Relaxed structures from a DFT study of As on N's site at the threading edge (a-type) dislocation in GaN (P63mc)

They can include metastable forms and reference structures, such as a clean host or a free molecule. Learned potentials proposed many of the starting structures, and made any amorphous part.

The defect in the dipole's cell (AsGa340N339, charge +1, net moment 1 μB), relaxed in r2SCAN:
680
Lattice="27.1054 0 -0.0001 1.511 27.6512 -0.0001 0 0 10.3674" pbc="T T T"
Ga 19.519 1.557 -0.001
Ga 12.802 1.791 -0.001
Ga 7.861 4.761 -0.001
Ga 17.973 9.799 0.001
Ga 21.076 9.761 0
Ga 24.171 9.834 0
Ga 14.908 9.941 0
Ga 11.895 10.134 -0.001
Ga 19.521 12.526 0.004
Ga 22.59 12.539 0.002
Ga 16.492 12.68 0.003
Ga 13.501 12.898 0
Ga 21.058 15.214 -0.001
Ga 18.04 15.388 0.005
Ga 24.057 15.419 0.002
Ga 15.077 15.665 0.005
Ga 12.079 15.865 0.003
Ga 2.908 15.97 -0.001
Ga 9.049 16.016 0.001
Ga 5.976 16.055 -0.001
Ga 22.511 18.01 0.018
Ga 16.731 18.421 0.014
Ga 25.382 18.468 0
Ga 13.691 18.608 0.009
Ga 1.303 18.683 0.002
Ga 4.393 18.797 0.001
Ga 7.512 18.818 0.001
Ga 10.621 18.75 0.004
Ga 23.459 21.163 0.014
Ga 15.485 21.316 0.006
Ga 26.6 21.35 0.003
Ga 2.693 21.497 0
Ga 9.111 21.549 0.001
Ga 12.309 21.46 0.003
Ga 5.903 21.563 0
Ga 21.021 23.703 0.021
Ga 24.57 23.934 0.007
Ga 17.443 24.013 0.008
Ga 14.107 24.105 0.005
Ga 27.967 24.116 0.002
Ga 10.792 24.24 0.001
Ga 4.205 24.253 -0.001
Ga 7.503 24.293 -0.001
Ga 19.336 26.508 0.002
Ga 22.72 26.497 0.002
Ga 15.905 26.709 0.004
Ga 26.146 26.673 0.002
Ga 2.447 26.851 0
Ga 12.534 26.858 0.001
Ga 19.636 17.963 0.051
Ga 18.507 21.377 0.097
N 2.093 7.357 1.949
N 5.212 7.797 1.948
N 6.78 7.811 1.949
N 17.977 9.81 1.946
N 21.078 9.77 1.944
N 24.173 9.847 1.943
N 14.905 9.954 1.947
N 27.213 10.047 1.94
N 11.878 10.15 1.944
N 3.035 10.375 1.921
N 8.943 10.424 1.922
N 5.988 10.652 1.897
N 19.527 12.548 1.938
N 22.578 12.565 1.936
N 16.502 12.698 1.943
N 25.586 12.765 1.938
N 13.511 12.919 1.945
N 1.438 13.064 1.934
N 10.535 13.14 1.937
N 4.439 13.294 1.927
N 7.528 13.318 1.927
N 21.042 15.265 1.918
N 18.042 15.411 1.936
N 24.028 15.458 1.933
N 15.085 15.688 1.949
N 26.978 15.779 1.938
N 12.089 15.885 1.945
N 2.89 15.99 1.937
N 9.06 16.035 1.94
N 5.973 16.071 1.938
N 22.484 18.096 1.919
N 16.691 18.442 1.948
N 25.368 18.492 1.938
N 1.293 18.696 1.943
N 4.389 18.804 1.944
N 7.512 18.825 1.945
N 10.622 18.763 1.947
N 19.518 1.529 1.964
N 16.186 1.591 1.964
N 22.854 1.57 1.964
N 26.248 1.724 1.963
N 12.806 1.758 1.964
N 2.558 1.912 1.965
N 9.414 1.934 1.966
N 5.99 2.093 1.972
N 17.879 4.277 1.958
N 21.162 4.26 1.958
N 24.47 4.329 1.959
N 14.582 4.374 1.96
N 0.729 4.492 1.961
N 11.235 4.543 1.962
N 4.166 4.708 1.969
N 7.813 4.733 1.971
N 19.523 7.004 1.952
N 22.733 7.023 1.952
N 16.321 7.073 1.953
N 25.955 7.137 1.952
N 13.118 7.215 1.954
N 9.889 7.42 1.951
N 19.561 18.05 1.961
N 13.681 18.628 1.95
N 18.534 21.183 2.002
N 23.474 21.165 1.95
N 15.465 21.312 1.956
N 26.598 21.344 1.956
N 2.691 21.488 1.953
N 9.11 21.544 1.953
N 12.301 21.458 1.955
N 5.903 21.557 1.952
N 21.019 23.633 1.988
N 17.484 23.911 1.973
N 24.561 23.897 1.971
N 14.118 24.077 1.965
N 27.962 24.085 1.962
N 4.201 24.229 1.96
N 10.798 24.221 1.961
N 7.504 24.276 1.96
N 19.342 26.462 1.972
N 22.711 26.456 1.973
N 26.14 26.634 1.966
N 15.922 26.655 1.968
N 2.443 26.817 1.963
N 12.541 26.827 1.964
N 5.829 26.973 1.965
N 9.173 26.977 1.966
Ga 19.875 19.905 2.435
Ga 22.164 19.915 2.479
Ga 17.844 0.681 2.592
Ga 21.19 0.673 2.592
Ga 14.458 0.846 2.594
Ga 24.585 0.825 2.592
Ga 0.888 1.004 2.593
Ga 11.073 1.017 2.593
Ga 4.306 1.177 2.59
Ga 7.673 1.182 2.59
Ga 16.212 3.443 2.591
Ga 19.518 3.381 2.591
Ga 22.829 3.42 2.59
Ga 12.872 3.599 2.591
Ga 26.185 3.563 2.591
Ga 2.482 3.753 2.595
Ga 9.492 3.778 2.595
Ga 5.992 3.973 2.595
Ga 17.906 6.121 2.591
Ga 21.134 6.102 2.591
Ga 14.681 6.219 2.59
Ga 24.374 6.17 2.59
Ga 0.53 6.328 2.588
Ga 11.444 6.384 2.589
Ga 3.82 6.532 2.589
Ga 8.172 6.559 2.591
Ga 19.519 8.841 2.594
Ga 16.399 8.912 2.595
Ga 22.652 8.858 2.593
Ga 25.761 8.971 2.593
Ga 13.32 9.058 2.595
Ga 1.704 9.181 2.594
Ga 10.29 9.251 2.595
Ga 4.612 9.553 2.586
Ga 7.378 9.573 2.586
Ga 17.976 11.637 2.595
Ga 21.06 11.594 2.593
Ga 24.139 11.674 2.593
Ga 14.94 11.793 2.595
Ga 27.16 11.886 2.59
Ga 11.945 11.999 2.592
Ga 3.012 12.194 2.588
Ga 8.974 12.243 2.59
Ga 5.99 12.407 2.588
Ga 19.509 14.357 2.593
Ga 22.585 14.374 2.592
Ga 16.489 14.523 2.597
Ga 25.595 14.592 2.59
Ga 13.521 14.765 2.594
Ga 1.446 14.893 2.589
Ga 10.529 14.97 2.592
Ga 4.452 15.097 2.591
Ga 7.509 15.12 2.592
Ga 21.043 17.044 2.589
Ga 18.023 17.215 2.608
Ga 24.034 17.271 2.592
Ga 15.117 17.531 2.597
Ga 26.952 17.613 2.59
Ga 12.108 17.72 2.595
Ga 2.872 17.811 2.592
Ga 5.957 17.89 2.591
Ga 9.051 17.857 2.593
Ga 16.927 20.258 2.621
Ga 25.111 20.306 2.6
Ga 1.138 20.518 2.591
Ga 13.831 20.459 2.596
Ga 4.317 20.63 2.59
Ga 10.68 20.592 2.592
Ga 7.504 20.653 2.59
Ga 22.914 22.936 2.595
Ga 19.139 22.963 2.617
Ga 15.735 23.137 2.592
Ga 26.331 23.162 2.588
Ga 2.571 23.317 2.589
Ga 12.416 23.29 2.591
Ga 5.866 23.39 2.589
Ga 9.137 23.379 2.59
Ga 21.026 25.554 2.593
Ga 17.579 25.748 2.599
Ga 24.474 25.734 2.595
Ga 14.188 25.914 2.594
Ga 27.89 25.917 2.592
Ga 4.169 26.069 2.59
Ga 7.502 26.119 2.59
Ga 10.826 26.063 2.591
N 17.91 6.125 4.544
N 21.127 6.109 4.544
N 14.707 6.219 4.543
N 24.348 6.176 4.542
N 0.448 6.32 4.538
N 11.531 6.37 4.539
N 3.563 6.49 4.518
N 8.437 6.515 4.519
N 19.516 8.838 4.538
N 16.401 8.904 4.538
N 22.644 8.856 4.536
N 13.34 9.043 4.536
N 25.744 8.962 4.533
N 1.665 9.163 4.528
N 10.333 9.228 4.531
N 4.541 9.539 4.498
N 7.455 9.558 4.499
N 17.967 11.626 4.534
N 21.058 11.587 4.532
N 24.145 11.664 4.53
N 14.936 11.781 4.536
N 27.164 11.874 4.53
N 11.943 11.981 4.535
N 3.008 12.191 4.52
N 8.981 12.238 4.522
N 5.992 12.372 4.508
N 19.499 14.341 4.525
N 22.593 14.358 4.522
N 16.489 14.522 4.536
N 25.598 14.589 4.528
N 13.517 14.749 4.538
N 1.45 14.886 4.528
N 10.524 14.96 4.533
N 4.457 15.082 4.525
N 7.503 15.105 4.526
N 21.046 16.993 4.498
N 18.061 17.231 4.53
N 24 17.281 4.519
N 15.143 17.521 4.544
N 26.928 17.607 4.534
N 12.118 17.711 4.541
N 2.863 17.804 4.534
N 9.05 17.849 4.537
N 5.953 17.885 4.535
N 20.23 19.858 4.502
N 21.813 19.865 4.503
N 28.188 20.519 4.547
N 4.299 20.634 4.544
N 10.698 20.592 4.547
N 7.503 20.656 4.544
N 17.841 0.699 4.559
N 21.192 0.695 4.559
N 14.462 0.863 4.556
N 24.582 0.85 4.555
N 0.885 1.031 4.556
N 11.077 1.037 4.557
N 4.311 1.208 4.56
N 7.67 1.21 4.561
N 19.516 3.394 4.552
N 22.826 3.438 4.551
N 16.213 3.457 4.552
N 12.882 3.611 4.552
N 26.176 3.583 4.551
N 2.469 3.767 4.558
N 9.507 3.787 4.559
N 5.993 4.031 4.571
N 17.106 20.248 4.562
N 24.944 20.3 4.551
N 13.893 20.456 4.554
N 19.193 22.962 4.574
N 22.856 22.956 4.566
N 15.767 23.136 4.56
N 26.301 23.172 4.556
N 2.558 23.332 4.552
N 12.429 23.299 4.555
N 5.862 23.403 4.55
N 9.14 23.39 4.551
N 21.026 25.577 4.571
N 17.59 25.755 4.564
N 24.465 25.753 4.562
N 14.195 25.929 4.557
N 27.883 25.941 4.556
N 4.169 26.094 4.556
N 7.502 26.138 4.554
N 10.825 26.084 4.557
Ga 4.885 7.714 5.082
Ga 7.111 7.734 5.084
Ga 19.641 18.072 5.132
Ga 18.816 21.133 5.135
Ga 16.182 1.619 5.183
Ga 19.518 1.555 5.182
Ga 22.858 1.602 5.183
Ga 12.808 1.781 5.183
Ga 26.247 1.754 5.182
Ga 2.554 1.938 5.182
Ga 9.418 1.956 5.182
Ga 5.991 2.128 5.179
Ga 17.879 4.292 5.18
Ga 21.161 4.277 5.18
Ga 24.464 4.349 5.178
Ga 14.587 4.389 5.179
Ga 0.71 4.507 5.176
Ga 11.255 4.553 5.176
Ga 4.12 4.737 5.182
Ga 7.862 4.76 5.183
Ga 19.521 7.008 5.181
Ga 22.72 7.028 5.18
Ga 16.331 7.074 5.18
Ga 25.912 7.139 5.177
Ga 13.164 7.213 5.177
Ga 1.947 7.348 5.176
Ga 10.04 7.407 5.178
Ga 17.973 9.8 5.185
Ga 21.075 9.763 5.184
Ga 24.169 9.839 5.184
Ga 14.909 9.942 5.184
Ga 27.198 10.037 5.181
Ga 11.895 10.134 5.183
Ga 3.015 10.373 5.176
Ga 8.968 10.419 5.177
Ga 5.991 10.576 5.164
Ga 19.519 12.53 5.186
Ga 22.585 12.549 5.185
Ga 16.494 12.685 5.187
Ga 25.595 12.753 5.181
Ga 13.501 12.897 5.184
Ga 1.449 13.053 5.18
Ga 10.527 13.126 5.182
Ga 4.455 13.265 5.179
Ga 7.516 13.288 5.18
Ga 21.042 15.232 5.189
Ga 18.049 15.404 5.193
Ga 24.027 15.449 5.181
Ga 15.076 15.664 5.188
Ga 26.988 15.761 5.182
Ga 12.079 15.865 5.187
Ga 2.901 15.972 5.183
Ga 9.048 16.017 5.185
Ga 5.972 16.056 5.183
Ga 22.42 18.099 5.16
Ga 16.721 18.413 5.205
Ga 25.339 18.471 5.19
Ga 13.693 18.609 5.191
Ga 1.28 18.682 5.185
Ga 4.383 18.797 5.184
Ga 7.508 18.818 5.185
Ga 10.62 18.75 5.188
Ga 23.221 21.136 5.169
Ga 15.55 21.3 5.192
Ga 26.518 21.339 5.177
Ga 2.665 21.493 5.182
Ga 9.113 21.548 5.184
Ga 12.325 21.456 5.186
Ga 5.895 21.562 5.183
Ga 21.03 23.706 5.202
Ga 17.498 23.918 5.193
Ga 24.552 23.917 5.191
Ga 14.124 24.091 5.186
Ga 27.956 24.106 5.185
Ga 4.2 24.249 5.183
Ga 10.797 24.237 5.184
Ga 7.503 24.291 5.183
Ga 19.338 26.5 5.187
Ga 22.718 26.496 5.186
Ga 15.922 26.679 5.186
Ga 26.142 26.667 5.186
Ga 2.444 26.847 5.184
Ga 12.54 26.851 5.185
Ga 5.833 27 5.182
Ga 9.168 27.001 5.182
N 19.518 1.529 7.147
N 16.187 1.59 7.149
N 22.854 1.569 7.148
N 26.248 1.724 7.146
N 12.807 1.757 7.146
N 2.558 1.912 7.149
N 9.414 1.934 7.149
N 17.879 4.277 7.142
N 21.162 4.26 7.142
N 24.47 4.329 7.142
N 14.582 4.374 7.143
N 0.729 4.492 7.144
N 11.236 4.543 7.146
N 19.523 7.004 7.136
N 22.733 7.023 7.135
N 16.321 7.073 7.137
N 25.955 7.137 7.135
N 13.118 7.216 7.138
N 2.093 7.357 7.132
N 9.89 7.42 7.135
N 5.212 7.798 7.131
N 6.78 7.811 7.132
N 17.977 9.811 7.129
N 21.078 9.77 7.128
N 24.172 9.848 7.126
N 14.906 9.956 7.131
N 27.213 10.046 7.123
N 11.879 10.151 7.128
N 3.035 10.375 7.104
N 8.943 10.424 7.105
N 5.988 10.653 7.081
N 19.527 12.55 7.121
N 22.578 12.566 7.119
N 16.506 12.705 7.127
N 25.586 12.764 7.119
N 13.512 12.922 7.129
N 1.438 13.065 7.118
N 10.536 13.141 7.121
N 4.44 13.294 7.11
N 7.528 13.318 7.111
N 21.042 15.269 7.108
N 18.054 15.428 7.124
N 24.028 15.455 7.111
N 15.09 15.693 7.133
N 26.977 15.78 7.123
N 12.092 15.885 7.128
N 2.89 15.991 7.121
N 9.061 16.035 7.123
N 5.973 16.071 7.121
N 19.59 18.087 7.053
N 22.486 18.088 7.08
N 16.704 18.451 7.145
N 25.367 18.493 7.126
N 13.689 18.627 7.134
N 1.292 18.696 7.125
N 4.389 18.804 7.127
N 7.514 18.825 7.129
N 10.625 18.762 7.131
N 18.607 21.167 7.075
N 23.45 21.165 7.105
N 15.488 21.313 7.142
N 26.598 21.35 7.123
N 2.691 21.489 7.132
N 9.113 21.544 7.136
N 12.31 21.456 7.138
N 5.904 21.557 7.135
N 14.119 24.076 7.146
N 27.963 24.085 7.145
N 4.202 24.229 7.143
N 10.8 24.22 7.144
N 7.505 24.276 7.143
N 26.139 26.633 7.149
N 15.923 26.652 7.148
N 2.443 26.817 7.146
N 12.542 26.826 7.147
N 5.829 26.973 7.148
N 9.173 26.976 7.149
N 5.99 2.093 7.156
N 4.166 4.708 7.153
N 7.813 4.733 7.154
N 21.021 23.628 7.183
N 17.486 23.901 7.153
N 24.559 23.892 7.156
N 19.344 26.461 7.158
N 22.71 26.454 7.157
Ga 19.905 19.903 7.541
Ga 22.255 19.861 7.723
Ga 17.845 0.68 7.776
Ga 21.19 0.672 7.775
Ga 14.458 0.845 7.775
Ga 24.585 0.824 7.775
Ga 0.889 1.004 7.776
Ga 11.073 1.017 7.776
Ga 4.306 1.177 7.773
Ga 7.674 1.181 7.773
Ga 16.212 3.443 7.774
Ga 19.518 3.38 7.774
Ga 22.829 3.42 7.774
Ga 12.872 3.599 7.774
Ga 26.185 3.563 7.774
Ga 2.483 3.753 7.778
Ga 9.492 3.778 7.778
Ga 5.992 3.973 7.779
Ga 17.906 6.121 7.775
Ga 21.134 6.102 7.774
Ga 14.682 6.219 7.774
Ga 24.374 6.17 7.773
Ga 0.53 6.328 7.772
Ga 11.444 6.384 7.773
Ga 3.82 6.532 7.772
Ga 8.172 6.559 7.775
Ga 19.519 8.841 7.777
Ga 16.399 8.913 7.778
Ga 22.651 8.858 7.776
Ga 25.761 8.971 7.777
Ga 13.321 9.059 7.778
Ga 1.704 9.181 7.777
Ga 10.29 9.252 7.778
Ga 4.612 9.553 7.77
Ga 7.378 9.573 7.77
Ga 17.977 11.639 7.779
Ga 21.06 11.594 7.776
Ga 24.139 11.674 7.775
Ga 14.943 11.797 7.778
Ga 27.16 11.885 7.773
Ga 11.947 12.001 7.776
Ga 3.012 12.194 7.772
Ga 8.974 12.243 7.773
Ga 5.991 12.407 7.772
Ga 19.51 14.357 7.778
Ga 22.587 14.374 7.774
Ga 16.496 14.534 7.778
Ga 25.597 14.589 7.771
Ga 13.525 14.768 7.777
Ga 1.447 14.893 7.773
Ga 10.531 14.971 7.775
Ga 4.452 15.097 7.775
Ga 7.51 15.12 7.775
Ga 21.037 17.053 7.756
Ga 18.061 17.244 7.769
Ga 24.041 17.26 7.768
Ga 15.129 17.536 7.785
Ga 26.955 17.613 7.776
Ga 12.113 17.721 7.777
Ga 2.873 17.811 7.775
Ga 5.958 17.891 7.775
Ga 9.054 17.857 7.776
Ga 16.979 20.281 7.765
Ga 25.127 20.315 7.767
Ga 1.141 20.52 7.768
Ga 13.845 20.459 7.77
Ga 4.319 20.631 7.771
Ga 10.685 20.592 7.773
Ga 7.506 20.653 7.773
Ga 19.124 22.944 7.778
Ga 22.914 22.934 7.789
Ga 15.735 23.141 7.773
Ga 26.333 23.164 7.773
Ga 2.572 23.317 7.772
Ga 12.417 23.29 7.773
Ga 5.866 23.389 7.772
Ga 9.138 23.378 7.773
Ga 21.026 25.548 7.779
Ga 17.578 25.745 7.771
Ga 24.474 25.732 7.775
Ga 14.188 25.914 7.775
Ga 27.89 25.918 7.775
Ga 4.169 26.069 7.773
Ga 7.502 26.119 7.773
Ga 10.826 26.063 7.774
N 17.844 0.705 9.743
N 21.192 0.695 9.743
N 14.453 0.883 9.738
N 24.584 0.854 9.739
N 0.887 1.034 9.739
N 11.074 1.043 9.74
N 4.311 1.21 9.744
N 7.669 1.212 9.744
N 19.517 3.396 9.735
N 22.826 3.438 9.735
N 16.214 3.46 9.735
N 12.88 3.618 9.735
N 26.176 3.583 9.734
N 2.47 3.768 9.742
N 9.506 3.789 9.742
N 17.91 6.126 9.728
N 21.127 6.109 9.727
N 14.707 6.22 9.726
N 24.348 6.176 9.725
N 0.449 6.319 9.721
N 11.53 6.372 9.723
N 3.563 6.49 9.701
N 8.437 6.515 9.703
N 19.516 8.838 9.721
N 16.401 8.904 9.721
N 22.645 8.854 9.719
N 13.339 9.043 9.719
N 25.746 8.959 9.716
N 1.668 9.16 9.712
N 10.333 9.229 9.714
N 4.542 9.538 9.681
N 7.455 9.558 9.682
N 17.968 11.626 9.717
N 21.059 11.585 9.716
N 24.15 11.657 9.713
N 14.935 11.779 9.719
N 27.171 11.866 9.713
N 11.944 11.982 9.719
N 3.011 12.188 9.703
N 8.982 12.237 9.705
N 5.994 12.371 9.692
N 19.503 14.339 9.709
N 22.61 14.346 9.705
N 16.483 14.515 9.715
N 25.621 14.567 9.709
N 13.518 14.751 9.722
N 1.461 14.881 9.711
N 10.525 14.96 9.716
N 4.463 15.08 9.708
N 7.505 15.104 9.71
N 21.079 16.985 9.679
N 18.066 17.219 9.702
N 24.071 17.233 9.694
N 15.149 17.527 9.729
N 26.962 17.599 9.716
N 12.118 17.71 9.724
N 2.878 17.801 9.717
N 9.052 17.848 9.72
N 5.959 17.884 9.718
N 22.297 19.807 9.701
N 17.058 20.288 9.734
N 25.1 20.309 9.72
N 1.134 20.52 9.725
N 13.866 20.455 9.73
N 4.316 20.634 9.726
N 10.691 20.592 9.729
N 7.506 20.656 9.727
N 19.091 23.073 9.749
N 15.743 23.155 9.746
N 26.321 23.179 9.742
N 2.567 23.336 9.736
N 12.42 23.302 9.738
N 5.865 23.405 9.734
N 9.138 23.391 9.734
N 17.566 25.817 9.737
N 24.471 25.762 9.742
N 14.187 25.94 9.74
N 27.888 25.948 9.739
N 4.171 26.097 9.739
N 7.502 26.14 9.738
N 10.823 26.087 9.74
N 5.993 4.032 9.755
N 22.89 22.942 9.759
N 21.027 25.574 9.755
As 20.468 20.134 9.911
Ga 4.886 7.714 10.266
Ga 7.111 7.734 10.268
Ga 5.991 10.575 10.348
Ga 16.181 1.623 10.366
Ga 22.859 1.602 10.366
Ga 26.248 1.756 10.366
Ga 2.555 1.939 10.366
Ga 9.416 1.959 10.366
Ga 5.991 2.129 10.363
Ga 17.879 4.294 10.364
Ga 21.161 4.278 10.364
Ga 24.465 4.349 10.362
Ga 14.586 4.391 10.362
Ga 0.711 4.507 10.359
Ga 11.253 4.557 10.359
Ga 4.121 4.737 10.365
Ga 19.521 7.008 10.365
Ga 22.72 7.027 10.363
Ga 16.331 7.074 10.364
Ga 25.912 7.137 10.361
Ga 13.163 7.213 10.361
Ga 1.948 7.347 10.36
Ga 10.04 7.409 10.361
Ga 27.201 10.032 10.366
Ga 3.016 10.371 10.359
Ga 8.969 10.42 10.36
Ga 25.604 12.74 10.366
Ga 1.453 13.049 10.363
Ga 10.528 13.126 10.366
Ga 4.457 13.264 10.363
Ga 7.517 13.287 10.364
Ga 27 15.755 10.365
Ga 5.834 27.002 10.366
Ga 9.167 27.003 10.366
